MnNi4Ga3 (R-3m)

MnNi4Ga3 was built from MnCo4Ga3 (R-3m; itself a constructed crystal) by replacing Co by Ni.

How was it computed?
Structure relaxed by r2SCAN in a DFT program. Relaxed separately: the hybrid HSE03, PBEsol and the machine-learned potential PET-OMat-S.

Computing times, on virtual CPUs of a shared AMD EPYC server
Method | k-points | One run
r2SCAN | 11×11×11 | 1.9 min on 2 CPUs
PBEsol | 11×11×11 | 2.3 min on 1 CPU
r2SCAN+rVV10 | 11×11×11 | 82 s on 2 CPUs
HSE03 | 9×9×9 | 60 s on 16 CPUs
PET-OMat-S | n/a | under 1 s on 1 CPU
PBEsol+DMFT (w2dynamics) | 10×10×10 | not given
One run is the wall time to compute the 8-atom cell from scratch, at fixed geometry with those k-points, plus any analysis of its bands, orbitals and charges, which differs between methods. DMFT's k-points and times are for primitive cells, which can have fewer atoms, and one run covers its bands and all the iterations of its loop.

r2SCAN tends to overstate a metal's moments. The formation energy's elemental references include antiferromagnetic fcc Mn. HSE03 tends to make a metal's bands too wide and its moments too large, so a GGA is often nearer to measurement. HSE03 is the screened hybrid HSE with about the range that was first printed for it, which is shorter than HSE06's. The density of states is a broadened average over interpolated bands, and can be 20% or more from the value at the Fermi level itself. Bulk MnNi4Ga3 was computed with parallel spins. At its relaxed geometry under PBEsol, the lower of two antiparallel starts ends about 25 meV per magnetic atom higher, and no other order was tried.

Where are the atoms?
Trigonal, R-3m (No. 166, hexagonal axes), with a = 4.071 Å, c = 20.036 Å
Mn 3a (0, 0, 0)
Ni 6c (0, 0, 0.1274), 6c (0, 0, 0.3774)
Ga 3b (0, 0, 1/2), 6c (0, 0, 0.2534)

What does the calculation predict?
Property | r2SCAN | HSE03 | PBEsol | PET-OMat-S
Formation energy (eV/atom) | −0.374 | n/a | −0.349 | −0.326
Spin moment per atom (μB) | 0.58 | 0.61 | 0.51 | n/a
Volume per atom (Å³) | 11.98 | 12.22 | 11.78 | 12.29
Bulk modulus (GPa) | n/a | n/a | 176 | 150
Density of states at E_F (states/eV per atom) | 0.47 | 0.33 | 0.54 | n/a
Shear modulus (GPa) | n/a | n/a | 49 | 37
Debye temperature from elasticity (K) | n/a | n/a | 347 | 303
Highest phonon at Γ (cm⁻¹) | 252 | n/a | 250 | 235

It has no band gap in r2SCAN. It has none in HSE03 either. Dynamical mean-field theory (PBEsol+DMFT in w2dynamics; U = 6 eV and J = 0.76 eV on Mn d; U = 8.5 eV and J = 0.93 eV on Ni d) describes the paramagnet at 600 K. Such results depend on U and J. The paramagnet is a bad metal, in which d electrons of Mn scatter too strongly to form quasiparticles, so it has no mass enhancement. It has unscreened d moments of up to 3.5 μB.

What is known of its stability?
At 0 K, r2SCAN finds no imaginary vibration at the zone centre.